Relaxed structures: Pd3Pb with Sn on 1 of 5 Pb sites

The cell and atoms relaxed within their starting symmetry. The learned potential PET-MAD chose the sites of any additives.

The crystal (Pb4Pd15Sn), relaxed in r2SCAN:
{"group": "C2/m", "cell": {"a": 17.211, "b": 5.739, "c": 7.028, "beta": 105.77}, "sites": [["Pb", "4i", 0.0997, 0.5, 0.9032], ["Pb", "4i", 0.2008, 0, 0.2999], ["Pd", "2d", 0, 0.5, 0.5], ["Pd", "4e", 0.25, 0.25, 0], ["Pd", "4i", 0.0988, 0, 0.8969], ["Pd", "4i", 0.2003, 0.5, 0.3022], ["Pd", "8j", 0.0494, 0.2472, 0.2039], ["Pd", "8j", 0.1476, 0.2475, 0.5996], ["Sn", "2c", 0, 0, 0.5]]}
